Relaxed structures: Immm CsS(011) on Pnma SrY2O4(100)

4 cells of CsS(011) on 3 of SrY2O4(100), with [100] along [010]; the film is strained by +3.2% and −0.5% in the plane and −0.7% along its normal. The learned potential PET-MAD placed the film on the substrate, for up to three pairs of terminations. DFT then relaxed up to 6 Å on each side of the interface, with the rest of the substrate held and the rest of the film rigid, and the same atoms of each slab alone.

The interface (32 Cs, 96 O, 32 S, 24 Sr and 48 Y atoms), relaxed in r2SCAN+rVV10:
232
Lattice="10.2114 0 0 0 11.8885 0 0 0 56" pbc="T T F"
Sr 2.556 1.918 7.317
Sr 5.96 1.918 7.317
Sr 9.364 1.918 7.317
O 0.852 3.631 7.555
O 4.256 3.631 7.555
O 7.659 3.631 7.555
O 0.85 0.224 8.221
O 4.254 0.224 8.221
O 7.657 0.224 8.221
Y 2.552 4.655 8.775
Y 5.955 4.655 8.775
Y 9.359 4.655 8.775
O 2.553 6.804 8.932
O 5.957 6.804 8.932
O 9.361 6.804 8.932
Y 2.554 10.604 8.939
Y 5.958 10.604 8.939
Y 9.362 10.604 8.939
O 0.852 9.457 9.556
O 4.256 9.457 9.556
O 7.66 9.457 9.556
O 2.553 2.528 9.753
O 5.957 2.528 9.753
O 9.361 2.528 9.753
Y 0.851 7.282 10.216
Y 4.255 7.282 10.216
Y 7.659 7.282 10.216
O 0.851 4.969 10.349
O 4.255 4.969 10.349
O 7.659 4.969 10.349
Y 0.852 1.358 10.411
Y 4.255 1.358 10.411
Y 7.659 1.358 10.411
O 2.551 11.655 10.826
O 5.955 11.655 10.826
O 9.359 11.655 10.826
O 2.553 8.057 11.731
O 5.957 8.057 11.731
O 9.361 8.057 11.731
Sr 2.554 4.231 12.097
Sr 5.957 4.231 12.097
Sr 9.361 4.231 12.097
Sr 0.851 10.018 12.105
Sr 4.255 10.018 12.105
Sr 7.658 10.018 12.105
O 0.851 2.064 12.494
O 4.255 2.064 12.494
O 7.658 2.064 12.494
O 0.851 5.712 13.345
O 4.255 5.712 13.345
O 7.659 5.712 13.345
Y 2.553 1.329 13.835
Y 5.957 1.329 13.835
Y 9.361 1.329 13.835
Y 2.553 7.259 13.841
Y 5.957 7.259 13.841
Y 9.361 7.259 13.841
O 2.553 10.966 13.863
O 5.957 10.966 13.863
O 9.361 10.966 13.863
O 0.851 8.517 14.465
O 4.255 8.517 14.465
O 7.659 8.517 14.465
O 2.553 3.371 14.762
O 5.957 3.371 14.762
O 9.361 3.371 14.762
O 0.851 0.922 15.364
O 4.255 0.922 15.364
O 7.659 0.922 15.364
Y 0.851 4.63 15.386
Y 4.255 4.63 15.386
Y 7.659 4.63 15.386
Y 0.851 10.559 15.392
Y 4.255 10.559 15.392
Y 7.659 10.559 15.392
O 2.553 6.177 15.882
O 5.957 6.177 15.882
O 9.361 6.177 15.882
O 2.553 9.801 16.736
O 5.957 9.801 16.736
O 9.361 9.801 16.736
Sr 2.553 1.783 17.144
Sr 5.957 1.783 17.144
Sr 9.361 1.783 17.144
Sr 0.851 7.727 17.099
Sr 4.255 7.727 17.099
Sr 7.659 7.727 17.099
O 0.851 3.857 17.507
O 4.255 3.857 17.507
O 7.659 3.857 17.507
O 0.851 0.233 18.36
O 4.255 0.233 18.36
O 7.659 0.233 18.36
Y 2.553 4.615 18.85
Y 5.957 4.615 18.85
Y 9.361 4.615 18.85
O 2.553 6.867 18.878
O 5.957 6.867 18.878
O 9.361 6.867 18.878
Y 2.553 10.574 18.857
Y 5.957 10.574 18.857
Y 9.361 10.574 18.857
O 0.851 9.315 19.48
O 4.255 9.315 19.48
O 7.659 9.315 19.48
O 2.553 2.573 19.778
O 5.957 2.573 19.778
O 9.361 2.573 19.778
Y 0.851 1.315 20.401
Y 4.255 1.315 20.401
Y 7.659 1.315 20.401
O 0.851 5.022 20.38
O 4.255 5.022 20.38
O 7.659 5.022 20.38
Y 0.851 7.273 20.407
Y 4.255 7.273 20.407
Y 7.659 7.273 20.407
O 2.553 11.656 20.897
O 5.957 11.656 20.897
O 9.361 11.656 20.897
O 2.551 8.006 21.759
O 5.957 8.005 21.755
O 9.362 8.007 21.758
Sr 2.554 4.069 22.134
Sr 5.956 4.061 22.137
Sr 9.359 4.07 22.134
Sr 0.851 10.167 22.111
Sr 4.253 10.165 22.102
Sr 7.66 10.165 22.102
O 0.851 2.108 22.53
O 4.259 2.105 22.538
O 7.653 2.105 22.537
O 0.851 5.702 23.41
O 4.256 5.697 23.434
O 7.655 5.698 23.43
Y 2.544 7.289 23.844
Y 5.956 7.275 23.82
Y 9.368 7.29 23.845
O 2.553 10.925 23.857
O 5.957 10.937 23.854
O 9.359 10.924 23.857
Y 9.361 1.34 24.048
Y 2.551 1.342 24.053
Y 5.956 1.351 24.076
O 0.851 8.457 24.524
O 4.259 8.459 24.468
O 7.653 8.458 24.472
O 2.553 3.506 24.72
O 5.956 3.511 24.729
O 9.359 3.504 24.72
Y 0.849 4.681 25.3
Y 4.247 4.666 25.32
Y 7.666 4.668 25.317
O 0.848 0.85 25.353
O 4.245 0.841 25.376
O 7.67 0.842 25.377
Y 0.852 10.578 25.411
Y 4.265 10.562 25.379
Y 7.646 10.562 25.381
O 2.537 6.166 26.027
O 9.373 6.169 26.015
O 5.958 6.15 26.081
O 2.558 9.697 26.696
O 5.955 9.671 26.681
O 9.356 9.697 26.693
Sr 4.244 7.873 26.949
Sr 7.671 7.877 26.956
Sr 0.848 7.926 27.081
Cs 8.584 0.111 28.638
Cs 3.476 0.043 28.688
Cs 0.97 5.187 29.425
Cs 6.044 5.339 29.471
S 3.315 7.738 29.715
S 8.801 7.74 29.671
S 0.931 2.046 29.894
S 6.021 2.134 29.871
S 0.918 0.429 31.239
S 6.035 0.502 31.209
S 8.662 6.448 31.336
S 3.457 6.446 31.375
Cs 6.066 8.962 31.654
Cs 0.939 8.977 31.853
Cs 3.47 2.724 31.96
Cs 8.591 2.733 31.951
Cs 0.948 0.641 34.841
Cs 6.054 0.641 34.841
Cs 3.501 6.586 34.841
Cs 8.607 6.586 34.841
S 3.501 2.982 35.332
S 8.607 2.982 35.332
S 0.948 8.926 35.332
S 6.054 8.926 35.332
S 3.501 1.647 36.965
S 8.607 1.647 36.965
S 0.948 7.591 36.965
S 6.054 7.591 36.965
Cs 0.948 3.988 37.456
Cs 6.054 3.988 37.456
Cs 3.501 9.932 37.456
Cs 8.607 9.932 37.456
Cs 3.501 1.77 40.454
Cs 8.607 1.77 40.454
Cs 0.948 7.715 40.454
Cs 6.054 7.715 40.454
S 0.948 4.111 40.945
S 6.054 4.111 40.945
S 3.501 10.056 40.945
S 8.607 10.056 40.945
S 0.948 2.776 42.578
S 6.054 2.776 42.578
S 3.501 8.72 42.578
S 8.607 8.72 42.578
Cs 3.501 5.118 43.069
Cs 8.607 5.118 43.069
Cs 0.948 11.062 43.069
Cs 6.054 11.062 43.069
Cs 0.942 2.912 46.074
Cs 6.047 2.912 46.074
Cs 3.494 8.856 46.074
Cs 8.6 8.856 46.074
S 3.493 5.255 46.535
S 8.599 5.255 46.535
S 0.941 11.2 46.535
S 6.046 11.2 46.535
S 3.494 3.936 48.197
S 8.599 3.936 48.197
S 0.941 9.88 48.197
S 6.046 9.88 48.197
Cs 3.497 0.281 48.657
Cs 8.603 0.281 48.657
Cs 0.944 6.225 48.657
Cs 6.05 6.225 48.657

The strained slab of Immm CsS(011) alone (32 Cs and 32 S atoms), relaxed in r2SCAN+rVV10:
64
Lattice="10.2114 0 0 0 11.8885 0 0 0 33.6" pbc="T T F"
Cs 0.912 5.545 7.123
Cs 6.02 5.545 7.123
Cs 3.47 11.489 7.116
Cs 8.577 11.488 7.123
S 0.919 1.883 7.56
S 6.025 1.883 7.561
S 3.465 7.826 7.559
S 8.57 7.829 7.563
S 0.92 0.551 9.21
S 6.023 0.551 9.211
S 3.465 6.497 9.211
S 8.57 6.498 9.213
Cs 3.474 2.894 9.7
Cs 8.581 2.893 9.7
Cs 0.916 8.839 9.7
Cs 6.017 8.84 9.701
Cs 0.947 0.668 12.694
Cs 6.052 0.668 12.694
Cs 3.499 6.612 12.694
Cs 8.605 6.612 12.694
S 3.499 3.009 13.185
S 8.605 3.009 13.185
S 0.947 8.953 13.185
S 6.052 8.953 13.185
S 3.499 1.674 14.819
S 8.605 1.674 14.819
S 0.947 7.618 14.819
S 6.052 7.618 14.819
Cs 0.947 4.015 15.31
Cs 6.052 4.015 15.31
Cs 3.5 9.959 15.31
Cs 8.605 9.959 15.31
Cs 3.499 1.797 18.308
Cs 8.605 1.797 18.308
Cs 0.947 7.742 18.308
Cs 6.052 7.742 18.308
S 0.947 4.138 18.798
S 6.052 4.138 18.798
S 3.499 10.082 18.798
S 8.605 10.082 18.798
S 0.947 2.803 20.432
S 6.052 2.803 20.432
S 3.499 8.747 20.432
S 8.605 8.747 20.432
Cs 3.5 5.144 20.923
Cs 8.605 5.144 20.923
Cs 0.947 11.088 20.923
Cs 6.052 11.088 20.923
Cs 0.94 2.938 23.927
Cs 6.046 2.938 23.927
Cs 3.493 8.883 23.927
Cs 8.599 8.883 23.927
S 3.492 5.282 24.389
S 8.598 5.282 24.389
S 0.939 11.226 24.389
S 6.045 11.226 24.389
S 3.492 3.962 26.051
S 8.598 3.962 26.051
S 0.939 9.907 26.051
S 6.045 9.907 26.051
Cs 3.496 0.308 26.511
Cs 8.601 0.308 26.511
Cs 0.943 6.252 26.511
Cs 6.048 6.252 26.511
